Relaxed crystal structures

Sm3Tl5 (Cmcm), relaxed in r2SCAN:
{"group": "Cmcm", "cell": {"a": 10.195, "b": 8.254, "c": 10.517}, "sites": [["Sm", "4c", 0, 0.124, 0.25], ["Sm", "8e", 0.2961, 0, 0], ["Tl", "4c", 0, 0.5073, 0.25], ["Tl", "8f", 0, 0.1944, 0.5426], ["Tl", "8g", 0.2191, 0.7908, 0.25]]}

SmMgTl (P-62m), relaxed in r2SCAN:
{"group": "P-62m", "cell": {"a": 7.633, "c": 4.691}, "sites": [["Sm", "3f", 0.5724, 0, 0], ["Mg", "3g", 0.2424, 0, 0.5], ["Tl", "2d", "1/3", "2/3", 0.5], ["Tl", "1a", 0, 0, 0]]}

SmMg4Tl5 (P4/m), relaxed in r2SCAN:
{"group": "P4/m", "cell": {"a": 8.047, "c": 3.814}, "sites": [["Sm", "1a", 0, 0, 0], ["Mg", "4j", 0.3998, 0.2084, 0], ["Tl", "4k", 0.0979, 0.3163, 0.5], ["Tl", "1d", 0.5, 0.5, 0.5]]}

Li4SmTl5 (P4/m), relaxed in r2SCAN:
{"group": "P4/m", "cell": {"a": 8.063, "c": 3.453}, "sites": [["Sm", "1a", 0, 0, 0], ["Li", "4j", 0.3917, 0.2152, 0], ["Tl", "4k", 0.1, 0.3299, 0.5], ["Tl", "1d", 0.5, 0.5, 0.5]]}

SmMg5Tl3 (Amm2), relaxed in r2SCAN:
{"group": "Amm2", "cell": {"a": 4.52, "b": 13.036, "c": 7.433}, "sites": [["Sm", "2a", 0, 0, 0.59], ["Mg", "4d", 0, 0.2911, 0.7278], ["Mg", "2b", 0.5, 0, 0.265], ["Mg", "4e", 0.5, 0.1212, 0.8997], ["Tl", "2a", 0, 0, 0.0327], ["Tl", "4e", 0.5, 0.1735, 0.5235]]}

SmMg3Tl2 (C2/m), relaxed in r2SCAN:
{"group": "C2/m", "cell": {"a": 8.453, "b": 4.854, "c": 7.121, "beta": 90.74}, "sites": [["Sm", "2a", 0, 0, 0], ["Mg", "2c", 0, 0, 0.5], ["Mg", "4i", 0.3314, 0, 0.6898], ["Tl", "4i", 0.3357, 0, 0.2303]]}

Mg2Tl (Cmcm), relaxed in r2SCAN:
{"group": "Cmcm", "cell": {"a": 4.786, "b": 9.224, "c": 6.211}, "sites": [["Mg", "4a", 0, 0, 0], ["Mg", "4c", 0, 0.3189, 0.25], ["Tl", "4c", 0, 0.6419, 0.25]]}

Li4SmHgTl4 (P4/m), relaxed in r2SCAN:
{"group": "P4/m", "cell": {"a": 8.126, "c": 3.325}, "sites": [["Sm", "1a", 0, 0, 0], ["Li", "4j", 0.3886, 0.2308, 0], ["Tl", "4k", 0.0946, 0.3351, 0.5], ["Hg", "1d", 0.5, 0.5, 0.5]]}

Li4SmTl4Pb (P4/m), relaxed in r2SCAN:
{"group": "P4/m", "cell": {"a": 8.012, "c": 3.553}, "sites": [["Sm", "1a", 0, 0, 0], ["Li", "4j", 0.3941, 0.2131, 0], ["Tl", "4k", 0.0994, 0.3264, 0.5], ["Pb", "1d", 0.5, 0.5, 0.5]]}

SmPdTl (P-62m), relaxed in PBEsol:
{"group": "P-62m", "cell": {"a": 7.782, "c": 3.815}, "sites": [["Sm", "3f", 0.5956, 0, 0], ["Tl", "3g", 0.2647, 0, 0.5], ["Pd", "2d", "1/3", "2/3", 0.5], ["Pd", "1a", 0, 0, 0]]}

SmPd3Tl5 (Amm2), relaxed in r2SCAN:
{"group": "Amm2", "cell": {"a": 4.075, "b": 13.397, "c": 7.59}, "sites": [["Sm", "2a", 0, 0, 0.605], ["Tl", "4d", 0, 0.2975, 0.7219], ["Tl", "2b", 0.5, 0, 0.2765], ["Tl", "4e", 0.5, 0.1321, 0.8873], ["Pd", "2a", 0, 0, 0.015], ["Pd", "4e", 0.5, 0.1643, 0.5195]]}

SmTl9 (C2/m), relaxed in r2SCAN:
{"group": "C2/m", "cell": {"a": 17.796, "b": 3.752, "c": 9.159, "beta": 106.58}, "sites": [["Sm", "2a", 0, 0, 0], ["Tl", "2c", 0, 0, 0.5], ["Tl", "4i", 0.2033, 0, 0.1023], ["Tl", "4i", 0.1941, 0, 0.5936], ["Tl", "4i", 0.3976, 0, 0.1902], ["Tl", "4i", 0.3951, 0, 0.7079]]}

Li2SmTl4 (Pmma), relaxed in r2SCAN:
{"group": "Pmma", "cell": {"a": 11.686, "b": 3.599, "c": 7.934}, "sites": [["Sm", "2e", 0.25, 0, 0.8978], ["Tl", "2b", 0, 0.5, 0], ["Tl", "2f", 0.25, 0.5, 0.2399], ["Tl", "4j", 0.1177, 0.5, 0.5989], ["Li", "4i", 0.061, 0, 0.299]]}

Li3SmTl4 (P4/mmm), relaxed in r2SCAN:
{"group": "P4/mmm", "cell": {"a": 7.185, "c": 3.547}, "sites": [["Sm", "1a", 0, 0, 0], ["Li", "1c", 0.5, 0.5, 0], ["Li", "2f", 0, 0.5, 0], ["Tl", "4k", 0.2702, 0.2702, 0.5]]}

Li3SmTl4 (Pmma), relaxed in r2SCAN:
{"group": "Pmma", "cell": {"a": 4.929, "b": 7.3, "c": 10.165}, "sites": [["Sm", "2e", 0.25, 0, 0.1313], ["Li", "2e", 0.25, 0, 0.6086], ["Li", "2f", 0.25, 0.5, 0.1125], ["Li", "2f", 0.25, 0.5, 0.6076], ["Tl", "4k", 0.25, 0.2831, 0.8557], ["Tl", "4k", 0.25, 0.2739, 0.3732]]}

Li3SmTl4 (Cmcm), relaxed in r2SCAN:
{"group": "Cmcm", "cell": {"a": 15.229, "b": 9.865, "c": 4.864}, "sites": [["Sm", "4c", 0, 0.1414, 0.25], ["Li", "4c", 0, 0.5998, 0.25], ["Li", "8g", 0.2449, 0.122, 0.25], ["Tl", "8g", 0.1383, 0.8655, 0.25], ["Tl", "8g", 0.1407, 0.3798, 0.25]]}
